Relaxed crystal structures

La3Cu9Zn2 (Immm), relaxed in r2SCAN:
{"group": "Immm", "cell": {"a": 4.264, "b": 8.856, "c": 12.755}, "sites": [["La", "2a", 0, 0, 0], ["La", "4i", 0, 0, 0.2979], ["Cu", "2d", 0.5, 0, 0.5], ["Cu", "8l", 0, 0.2841, 0.1204], ["Cu", "8l", 0, 0.3506, 0.3308], ["Zn", "4h", 0, 0.2012, 0.5]]}

Cu3ZnS4 (P-43m), relaxed in r2SCAN:
{"group": "P-43m", "cell": {"a": 5.223}, "sites": [["Zn", "1a", 0, 0, 0], ["Cu", "3c", 0, 0.5, 0.5], ["S", "4e", 0.2554, 0.2554, 0.2554]]}

Zr2CuZn (Fm-3m), relaxed in r2SCAN:
{"group": "Fm-3m", "cell": {"a": 6.593}, "sites": [["Cu", "4a", 0, 0, 0], ["Zn", "4b", 0.5, 0.5, 0.5], ["Zr", "8c", 0.25, 0.25, 0.25]]}

Nb2CuZn5 (P4/mmm), relaxed in r2SCAN:
{"group": "P4/mmm", "cell": {"a": 3.888, "c": 7.757}, "sites": [["Nb", "1a", 0, 0, 0], ["Nb", "1b", 0, 0, 0.5], ["Cu", "1c", 0.5, 0.5, 0], ["Zn", "1d", 0.5, 0.5, 0.5], ["Zn", "4i", 0, 0.5, 0.2458]]}

LaCuSi3 (I4mm), relaxed in PBEsol:
{"group": "I4mm", "cell": {"a": 4.314, "c": 9.271}, "sites": [["La", "2a", 0, 0, 0], ["Cu", "2a", 0, 0, 0.6394], ["Si", "2a", 0, 0, 0.3845], ["Si", "4b", 0, 0.5, 0.2523]]}

LaZnSi3 (I4mm), relaxed in PBEsol:
{"group": "I4mm", "cell": {"a": 4.506, "c": 9.083}, "sites": [["La", "2a", 0, 0, 0], ["Zn", "2a", 0, 0, 0.6311], ["Si", "2a", 0, 0, 0.3633], ["Si", "4b", 0, 0.5, 0.2512]]}

LaCu2P2 (I4/mmm), relaxed in r2SCAN:
{"group": "I4/mmm", "cell": {"a": 3.896, "c": 11.247}, "sites": [["La", "2a", 0, 0, 0], ["Cu", "4d", 0, 0.5, 0.25], ["P", "4e", 0, 0, 0.3671]]}

LaCuC2 (Amm2), relaxed in PBEsol:
{"group": "Amm2", "cell": {"a": 3.955, "b": 4.527, "c": 6.268}, "sites": [["La", "2a", 0, 0, 0], ["Cu", "2b", 0.5, 0, 0.6161], ["C", "4e", 0.5, 0.15, 0.3031]]}

LaZnSi (P-6m2), relaxed in PBEsol:
{"group": "P-6m2", "cell": {"a": 4.181, "c": 4.314}, "sites": [["La", "1a", 0, 0, 0], ["Zn", "1d", "1/3", "2/3", 0.5], ["Si", "1f", "2/3", "1/3", 0.5]]}

LaZn2Si2 (I4/mmm), relaxed in r2SCAN:
{"group": "I4/mmm", "cell": {"a": 4.2, "c": 10.559}, "sites": [["La", "2a", 0, 0, 0], ["Zn", "4d", 0, 0.5, 0.25], ["Si", "4e", 0, 0, 0.3849]]}

La2Cu3Si5 (P4mm), relaxed in PBEsol:
{"group": "P4mm", "cell": {"a": 4.203, "c": 9.563}, "sites": [["La", "1a", 0, 0, 0.005], ["La", "1b", 0.5, 0.5, 0.5142], ["Cu", "1b", 0.5, 0.5, 0.1468], ["Cu", "2c", 0.5, 0, 0.7639], ["Si", "2c", 0.5, 0, 0.2624], ["Si", "1a", 0, 0, 0.3952], ["Si", "1a", 0, 0, 0.6431], ["Si", "1b", 0.5, 0.5, 0.893]]}

LaCuSi2 (Cmcm), relaxed in r2SCAN:
{"group": "Cmcm", "cell": {"a": 4.303, "b": 17.025, "c": 4.093}, "sites": [["La", "4c", 0, 0.105, 0.25], ["Cu", "4c", 0, 0.322, 0.25], ["Si", "4c", 0, 0.4624, 0.25], ["Si", "4c", 0, 0.7517, 0.25]]}
